Relaxed structures from a DFT study of these cases:
- a 2-atom Co cluster on Ru(0001), with a full layer of H in fcc hollows
- a single Co adatom on Ru(0001), with a full layer of H in fcc hollows
- a 3-atom Co cluster on Ru(0001), with a full layer of H in fcc hollows

They can include metastable forms and reference structures, such as a clean host or a free molecule. Learned potentials proposed many of the starting structures, and made any amorphous part.

A slab (CoH16Ru64, net moment 3.8 μB), relaxed in r2SCAN+rVV10 with the first 32 atoms held:
81
Lattice="10.788 0 0 -5.394 9.3427 0 0 0 25.9" pbc="T T F"
Ru -0.002 1.559 2
Ru 2.695 1.559 2
Ru 5.392 1.559 2
Ru 8.089 1.559 2
Ru -1.35 3.894 2
Ru 1.347 3.894 2
Ru 4.044 3.894 2
Ru 6.741 3.894 2
Ru -2.699 6.23 2
Ru -0.002 6.23 2
Ru 2.695 6.23 2
Ru 5.392 6.23 2
Ru -4.047 8.566 2
Ru -1.35 8.566 2
Ru 1.347 8.566 2
Ru 4.044 8.566 2
Ru 1.347 0.78 4.126
Ru 4.044 0.78 4.126
Ru 6.741 0.78 4.126
Ru 9.438 0.78 4.126
Ru -0.002 3.116 4.126
Ru 2.695 3.116 4.126
Ru 5.392 3.116 4.126
Ru 8.089 3.116 4.126
Ru -1.35 5.452 4.126
Ru 1.347 5.452 4.126
Ru 4.044 5.452 4.126
Ru 6.741 5.452 4.126
Ru -2.699 7.787 4.126
Ru -0.002 7.787 4.126
Ru 2.695 7.787 4.126
Ru 5.392 7.787 4.126
Ru -0.004 1.56 6.232
Ru 2.691 1.561 6.234
Ru 5.393 1.561 6.234
Ru 8.088 1.56 6.232
Ru -1.352 3.895 6.233
Ru 1.345 3.893 6.234
Ru 4.042 3.896 6.211
Ru 6.739 3.893 6.234
Ru -2.702 6.23 6.231
Ru -0.001 6.23 6.231
Ru 2.696 6.233 6.234
Ru 5.388 6.233 6.234
Ru -4.05 8.567 6.234
Ru -1.352 8.569 6.23
Ru 1.346 8.568 6.234
Ru 4.042 8.567 6.232
Ru 1.34 0.774 8.342
Ru 4.041 0.766 8.339
Ru 6.744 0.774 8.343
Ru 9.435 0.782 8.343
Ru -0.013 3.117 8.343
Ru 2.67 3.104 8.348
Ru 5.413 3.104 8.348
Ru 8.096 3.116 8.343
Ru -1.352 5.45 8.344
Ru 1.33 5.462 8.339
Ru 4.041 5.479 8.348
Ru 6.752 5.461 8.339
Ru -2.703 7.79 8.344
Ru -0.001 7.79 8.344
Ru 2.689 7.796 8.343
Ru 5.394 7.796 8.343
H 8.085 0.002 9.385
H 10.786 0.002 9.384
H -1.352 2.341 9.385
H 1.347 2.34 9.382
H 6.736 2.34 9.382
H -2.695 4.678 9.381
H -0.01 4.678 9.382
H -4.043 7.013 9.382
H -1.353 7.01 9.369
H 1.338 7.013 9.382
H 4.041 7.006 9.382
H -2.701 9.338 9.381
H -0.005 9.338 9.381
H 4.043 2.275 9.504
H 2.64 4.705 9.502
H 5.446 4.705 9.504
Co 4.042 3.895 10.298

A slab (CoH16Ru64, net moment 3.8 μB), relaxed in r2SCAN+rVV10 with the first 32 atoms held:
81
Lattice="10.788 0 0 -5.394 9.3427 0 0 0 25.9" pbc="T T F"
Ru -0.002 1.559 2
Ru 2.695 1.559 2
Ru 5.392 1.559 2
Ru 8.089 1.559 2
Ru -1.35 3.894 2
Ru 1.347 3.894 2
Ru 4.044 3.894 2
Ru 6.741 3.894 2
Ru -2.699 6.23 2
Ru -0.002 6.23 2
Ru 2.695 6.23 2
Ru 5.392 6.23 2
Ru -4.047 8.566 2
Ru -1.35 8.566 2
Ru 1.347 8.566 2
Ru 4.044 8.566 2
Ru 1.347 0.78 4.126
Ru 4.044 0.78 4.126
Ru 6.741 0.78 4.126
Ru 9.438 0.78 4.126
Ru -0.002 3.116 4.126
Ru 2.695 3.116 4.126
Ru 5.392 3.116 4.126
Ru 8.089 3.116 4.126
Ru -1.35 5.452 4.126
Ru 1.347 5.452 4.126
Ru 4.044 5.452 4.126
Ru 6.741 5.452 4.126
Ru -2.699 7.787 4.126
Ru -0.002 7.787 4.126
Ru 2.695 7.787 4.126
Ru 5.392 7.787 4.126
Ru -0.004 1.56 6.234
Ru 2.693 1.558 6.231
Ru 5.394 1.558 6.231
Ru 8.091 1.56 6.234
Ru -1.351 3.895 6.232
Ru 1.346 3.895 6.234
Ru 4.043 3.897 6.231
Ru 6.741 3.895 6.234
Ru -2.698 6.23 6.232
Ru -0.002 6.23 6.232
Ru 2.693 6.231 6.234
Ru 5.395 6.231 6.234
Ru -4.047 8.563 6.234
Ru -1.35 8.565 6.234
Ru 1.346 8.563 6.234
Ru 4.044 8.566 6.212
Ru 1.361 0.788 8.34
Ru 4.044 0.779 8.342
Ru 6.727 0.788 8.34
Ru 9.438 0.807 8.347
Ru 0.002 3.123 8.342
Ru 2.694 3.116 8.342
Ru 5.394 3.116 8.342
Ru 8.086 3.123 8.342
Ru 1.342 5.445 8.342
Ru 4.044 5.435 8.34
Ru 6.746 5.445 8.342
Ru -1.35 5.451 8.343
Ru -2.69 7.786 8.342
Ru -0.01 7.786 8.342
Ru 2.672 7.773 8.347
Ru 5.416 7.773 8.347
H 2.701 0.005 9.381
H 5.387 0.005 9.381
H 1.353 2.341 9.38
H 4.044 2.337 9.37
H 6.735 2.341 9.38
H 9.438 2.333 9.382
H 0.001 4.671 9.383
H 2.696 4.666 9.381
H 5.392 4.666 9.381
H 8.087 4.671 9.384
H -1.35 7.011 9.384
H 1.351 7.011 9.382
H 6.737 7.011 9.382
H 0.05 0.03 9.499
H 8.039 0.032 9.499
H 4.046 6.949 9.5
Co 4.044 8.565 10.301

A slab (CoH16Ru64, net moment 2 μB), relaxed in RPBE with the first 32 atoms held:
81
Lattice="10.788 0 0 -5.394 9.3427 0 0 0 25.9" pbc="T T F"
Ru -0.002 1.559 2
Ru 2.695 1.559 2
Ru 5.392 1.559 2
Ru 8.089 1.559 2
Ru -1.35 3.894 2
Ru 1.347 3.894 2
Ru 4.044 3.894 2
Ru 6.741 3.894 2
Ru -2.699 6.23 2
Ru -0.002 6.23 2
Ru 2.695 6.23 2
Ru 5.392 6.23 2
Ru -4.047 8.566 2
Ru -1.35 8.566 2
Ru 1.347 8.566 2
Ru 4.044 8.566 2
Ru 1.347 0.78 4.126
Ru 4.044 0.78 4.126
Ru 6.741 0.78 4.126
Ru 9.438 0.78 4.126
Ru -0.002 3.116 4.126
Ru 2.695 3.116 4.126
Ru 5.392 3.116 4.126
Ru 8.089 3.116 4.126
Ru -1.35 5.452 4.126
Ru 1.347 5.452 4.126
Ru 4.044 5.452 4.126
Ru 6.741 5.452 4.126
Ru -2.699 7.787 4.126
Ru -0.002 7.787 4.126
Ru 2.695 7.787 4.126
Ru 5.392 7.787 4.126
Ru -0.003 1.557 6.279
Ru 2.693 1.561 6.284
Ru 5.395 1.561 6.284
Ru 8.092 1.557 6.279
Ru -1.35 3.894 6.282
Ru 1.348 3.891 6.284
Ru 4.044 3.894 6.255
Ru 6.74 3.891 6.284
Ru -2.701 6.228 6.279
Ru 0.002 6.228 6.279
Ru 2.699 6.231 6.284
Ru 5.389 6.231 6.284
Ru -4.047 8.566 6.282
Ru -1.35 8.569 6.279
Ru 1.347 8.566 6.282
Ru 4.044 8.568 6.279
Ru 1.343 0.774 8.434
Ru 4.044 0.766 8.431
Ru 6.745 0.774 8.434
Ru 9.438 0.78 8.444
Ru -0.008 3.115 8.433
Ru 2.679 3.106 8.445
Ru 5.409 3.106 8.445
Ru 8.096 3.115 8.433
Ru -1.35 5.452 8.439
Ru 1.335 5.458 8.431
Ru 4.044 5.47 8.446
Ru 6.754 5.458 8.431
Ru -2.698 7.787 8.439
Ru -0.001 7.787 8.439
Ru 2.693 7.793 8.433
Ru 5.396 7.793 8.434
H 8.092 0.003 9.495
H 10.784 0.003 9.495
H 1.351 2.34 9.492
H 6.737 2.34 9.492
H 9.438 2.334 9.495
H -2.691 4.674 9.493
H -0.009 4.674 9.493
H -4.042 7.014 9.493
H -1.35 7.008 9.489
H 1.342 7.014 9.493
H 4.044 7.004 9.492
H -2.701 9.337 9.493
H 0.001 9.337 9.493
H 4.044 2.303 9.646
H 2.666 4.69 9.646
H 5.422 4.69 9.647
Co 4.044 3.895 10.422

A slab (Co2H16Ru64, net moment 6.4 μB), relaxed in r2SCAN+rVV10 with the first 32 atoms held:
82
Lattice="10.788 0 0 -5.394 9.3427 0 0 0 25.9" pbc="T T F"
Ru -0.002 1.559 2
Ru 2.695 1.559 2
Ru 5.392 1.559 2
Ru 8.089 1.559 2
Ru -1.35 3.894 2
Ru 1.347 3.894 2
Ru 4.044 3.894 2
Ru 6.741 3.894 2
Ru -2.699 6.23 2
Ru -0.002 6.23 2
Ru 2.695 6.23 2
Ru 5.392 6.23 2
Ru -4.047 8.566 2
Ru -1.35 8.566 2
Ru 1.347 8.566 2
Ru 4.044 8.566 2
Ru 1.347 0.78 4.126
Ru 4.044 0.78 4.126
Ru 6.741 0.78 4.126
Ru 9.438 0.78 4.126
Ru -0.002 3.116 4.126
Ru 2.695 3.116 4.126
Ru 5.392 3.116 4.126
Ru 8.089 3.116 4.126
Ru -1.35 5.452 4.126
Ru 1.347 5.452 4.126
Ru 4.044 5.452 4.126
Ru 6.741 5.452 4.126
Ru -2.699 7.787 4.126
Ru -0.002 7.787 4.126
Ru 2.695 7.787 4.126
Ru 5.392 7.787 4.126
Ru -0.006 1.559 6.235
Ru 2.694 1.559 6.226
Ru 5.393 1.562 6.235
Ru 8.087 1.558 6.231
Ru -1.354 3.892 6.235
Ru 1.341 3.892 6.237
Ru 4.046 3.892 6.22
Ru 6.739 3.891 6.237
Ru -2.702 6.229 6.237
Ru -0.002 6.229 6.226
Ru 2.694 6.235 6.221
Ru 5.398 6.234 6.221
Ru -4.051 8.565 6.237
Ru -1.348 8.568 6.249
Ru 1.349 8.566 6.234
Ru 4.04 8.567 6.237
Ru 1.35 0.781 8.339
Ru 4.038 0.767 8.338
Ru 6.742 0.782 8.344
Ru 9.434 0.786 8.346
Ru -0.008 3.113 8.347
Ru 2.674 3.113 8.327
Ru 8.092 3.111 8.346
Ru 1.333 5.436 8.326
Ru -1.349 5.455 8.339
Ru 4.055 5.46 8.308
Ru 6.751 5.464 8.34
Ru -2.709 7.783 8.35
Ru -0.016 7.79 8.339
Ru 5.407 7.791 8.34
Ru 5.375 3.112 8.385
Ru 2.682 7.776 8.384
H 0 0.004 9.372
H 2.693 0.002 9.383
H 5.39 0.001 9.378
H -1.349 2.339 9.389
H 6.719 2.344 9.385
H 1.353 2.361 9.385
H -2.696 4.674 9.373
H 0.023 4.669 9.385
H -1.353 7.008 9.383
H 6.735 7.006 9.4
H 2.689 9.324 9.385
H 4.067 2.381 9.523
H 5.43 4.628 9.462
H 1.396 7.008 9.522
H 4.025 7.066 9.461
Co 3.876 3.989 10.352
Co 2.693 6.039 10.353
H 3.388 5.075 11.52

A slab (Co2H16Ru64, net moment 3.7 μB), relaxed in RPBE with the first 32 atoms held:
82
Lattice="10.788 0 0 -5.394 9.3427 0 0 0 25.9" pbc="T T F"
Ru -0.002 1.559 2
Ru 2.695 1.559 2
Ru 5.392 1.559 2
Ru 8.089 1.559 2
Ru -1.35 3.894 2
Ru 1.347 3.894 2
Ru 4.044 3.894 2
Ru 6.741 3.894 2
Ru -2.699 6.23 2
Ru -0.002 6.23 2
Ru 2.695 6.23 2
Ru 5.392 6.23 2
Ru -4.047 8.566 2
Ru -1.35 8.566 2
Ru 1.347 8.566 2
Ru 4.044 8.566 2
Ru 1.347 0.78 4.126
Ru 4.044 0.78 4.126
Ru 6.741 0.78 4.126
Ru 9.438 0.78 4.126
Ru -0.002 3.116 4.126
Ru 2.695 3.116 4.126
Ru 5.392 3.116 4.126
Ru 8.089 3.116 4.126
Ru -1.35 5.452 4.126
Ru 1.347 5.452 4.126
Ru 4.044 5.452 4.126
Ru 6.741 5.452 4.126
Ru -2.699 7.787 4.126
Ru -0.002 7.787 4.126
Ru 2.695 7.787 4.126
Ru 5.392 7.787 4.126
Ru -0.006 1.558 6.282
Ru 2.695 1.56 6.276
Ru 5.393 1.561 6.28
Ru 8.088 1.558 6.276
Ru -1.353 3.892 6.282
Ru 1.344 3.893 6.29
Ru 4.046 3.892 6.269
Ru 6.739 3.891 6.283
Ru -2.701 6.228 6.285
Ru -0.001 6.229 6.276
Ru 2.694 6.233 6.269
Ru 5.397 6.233 6.275
Ru -4.05 8.564 6.285
Ru -1.348 8.567 6.298
Ru 1.349 8.565 6.28
Ru 4.04 8.566 6.283
Ru 1.351 0.783 8.432
Ru 4.04 0.764 8.429
Ru 6.742 0.781 8.433
Ru 9.435 0.783 8.436
Ru -0.007 3.113 8.439
Ru 2.677 3.111 8.43
Ru 8.09 3.113 8.436
Ru 1.333 5.438 8.43
Ru -1.346 5.454 8.432
Ru 4.061 5.461 8.412
Ru 6.749 5.46 8.43
Ru -2.706 7.783 8.445
Ru -0.017 7.792 8.429
Ru 5.403 7.79 8.43
Ru 5.38 3.113 8.486
Ru 2.687 7.778 8.486
H 0 0.007 9.483
H 2.691 0.003 9.495
H 5.394 0.003 9.49
H -1.35 2.338 9.494
H 6.725 2.34 9.498
H 1.345 2.358 9.498
H -2.694 4.671 9.483
H 0.016 4.661 9.498
H -1.351 7.005 9.495
H 6.731 7.003 9.506
H 2.69 9.329 9.498
H 4.072 2.398 9.639
H 5.431 4.585 9.624
H 1.413 7.002 9.639
H 3.987 7.086 9.624
Co 3.895 4.019 10.463
Co 2.73 6.04 10.464
H 3.289 5.016 11.662

A slab (Co3H16Ru64, net moment 7.6 μB), relaxed in r2SCAN+rVV10 with the first 32 atoms held:
83
Lattice="10.788 0 0 -5.394 9.3427 0 0 0 25.9" pbc="T T F"
Ru -0.002 1.559 2
Ru 2.695 1.559 2
Ru 5.392 1.559 2
Ru 8.089 1.559 2
Ru -1.35 3.894 2
Ru 1.347 3.894 2
Ru 4.044 3.894 2
Ru 6.741 3.894 2
Ru -2.699 6.23 2
Ru -0.002 6.23 2
Ru 2.695 6.23 2
Ru 5.392 6.23 2
Ru -4.047 8.566 2
Ru -1.35 8.566 2
Ru 1.347 8.566 2
Ru 4.044 8.566 2
Ru 1.347 0.78 4.126
Ru 4.044 0.78 4.126
Ru 6.741 0.78 4.126
Ru 9.438 0.78 4.126
Ru -0.002 3.116 4.126
Ru 2.695 3.116 4.126
Ru 5.392 3.116 4.126
Ru 8.089 3.116 4.126
Ru -1.35 5.452 4.126
Ru 1.347 5.452 4.126
Ru 4.044 5.452 4.126
Ru 6.741 5.452 4.126
Ru -2.699 7.787 4.126
Ru -0.002 7.787 4.126
Ru 2.695 7.787 4.126
Ru 5.392 7.787 4.126
Ru -0.003 1.56 6.229
Ru 2.696 1.558 6.236
Ru 5.391 1.56 6.236
Ru 8.09 1.56 6.232
Ru -1.35 3.88 6.211
Ru 1.351 3.892 6.244
Ru 4.045 3.894 6.236
Ru 6.737 3.894 6.248
Ru -2.715 6.239 6.203
Ru 0.011 6.237 6.211
Ru 2.694 6.23 6.229
Ru 5.396 6.228 6.239
Ru -4.044 8.564 6.239
Ru -1.352 8.569 6.248
Ru 1.346 8.565 6.232
Ru 4.046 8.565 6.267
Ru -1.326 5.437 8.225
Ru 1.342 0.78 8.341
Ru 4.043 0.804 8.346
Ru 6.743 0.779 8.338
Ru 9.441 0.77 8.344
Ru -0.003 3.116 8.348
Ru 5.371 3.105 8.346
Ru 1.346 5.453 8.349
Ru 4.041 5.456 8.341
Ru 2.706 7.79 8.344
Ru 5.385 7.792 8.347
Ru 2.691 3.118 8.35
Ru 8.096 3.111 8.363
Ru 6.745 5.456 8.377
Ru -2.7 7.782 8.377
Ru 0.006 7.785 8.362
H 0.003 0.007 9.391
H 2.681 -0.001 9.372
H 8.083 0.005 9.384
H 4.039 2.341 9.404
H 6.754 2.327 9.37
H 1.324 2.369 9.386
H 2.657 4.677 9.386
H 5.387 4.686 9.372
H 4.041 7.002 9.392
H 0.014 9.338 9.37
H -1.325 2.42 9.548
H 1.288 6.946 9.549
H -3.948 6.95 9.573
H 7.773 4.493 9.688
H -1.356 7.372 9.691
Co -1.306 4.041 10.359
Co -2.525 6.129 10.394
Co -0.107 6.12 10.359
H -1.287 5.415 11.476

A slab (Co3H16Ru64, net moment 5.5 μB), relaxed in RPBE with the first 32 atoms held:
83
Lattice="10.788 0 0 -5.394 9.3427 0 0 0 25.9" pbc="T T F"
Ru -0.002 1.559 2
Ru 2.695 1.559 2
Ru 5.392 1.559 2
Ru 8.089 1.559 2
Ru -1.35 3.894 2
Ru 1.347 3.894 2
Ru 4.044 3.894 2
Ru 6.741 3.894 2
Ru -2.699 6.23 2
Ru -0.002 6.23 2
Ru 2.695 6.23 2
Ru 5.392 6.23 2
Ru -4.047 8.566 2
Ru -1.35 8.566 2
Ru 1.347 8.566 2
Ru 4.044 8.566 2
Ru 1.347 0.78 4.126
Ru 4.044 0.78 4.126
Ru 6.741 0.78 4.126
Ru 9.438 0.78 4.126
Ru -0.002 3.116 4.126
Ru 2.695 3.116 4.126
Ru 5.392 3.116 4.126
Ru 8.089 3.116 4.126
Ru -1.35 5.452 4.126
Ru 1.347 5.452 4.126
Ru 4.044 5.452 4.126
Ru 6.741 5.452 4.126
Ru -2.699 7.787 4.126
Ru -0.002 7.787 4.126
Ru 2.695 7.787 4.126
Ru 5.392 7.787 4.126
Ru -0.002 1.56 6.276
Ru 2.698 1.558 6.281
Ru 5.391 1.56 6.283
Ru 8.09 1.56 6.279
Ru -1.349 3.884 6.261
Ru 1.35 3.893 6.296
Ru 4.045 3.893 6.281
Ru 6.739 3.895 6.3
Ru -2.709 6.236 6.258
Ru 0.008 6.235 6.261
Ru 2.694 6.23 6.276
Ru 5.396 6.229 6.285
Ru -4.044 8.564 6.285
Ru -1.351 8.567 6.3
Ru 1.346 8.565 6.28
Ru 4.045 8.565 6.317
Ru -1.327 5.438 8.345
Ru 1.345 0.779 8.429
Ru 4.043 0.799 8.435
Ru 6.743 0.779 8.429
Ru 9.441 0.771 8.437
Ru -0.001 3.11 8.442
Ru 2.691 3.119 8.44
Ru 5.376 3.107 8.435
Ru 1.352 5.454 8.442
Ru 4.044 5.454 8.429
Ru 2.705 7.789 8.438
Ru 5.389 7.789 8.439
Ru 8.095 3.111 8.464
Ru 6.742 5.454 8.477
Ru -2.7 7.785 8.477
Ru 0.006 7.785 8.464
H 0.004 0.006 9.499
H 2.683 0.005 9.487
H 5.406 0.002 9.484
H 8.085 0.004 9.496
H 4.04 2.34 9.504
H 6.748 2.326 9.484
H 1.332 2.37 9.496
H 2.66 4.669 9.496
H 5.384 4.682 9.487
H 4.043 7.001 9.499
H -1.323 2.448 9.67
H -3.918 6.934 9.697
H 1.264 6.93 9.671
H 7.743 4.488 9.849
H -1.365 7.401 9.851
Co -1.306 4.073 10.473
Co -2.497 6.113 10.488
Co -0.135 6.103 10.473
H -1.295 5.419 11.638
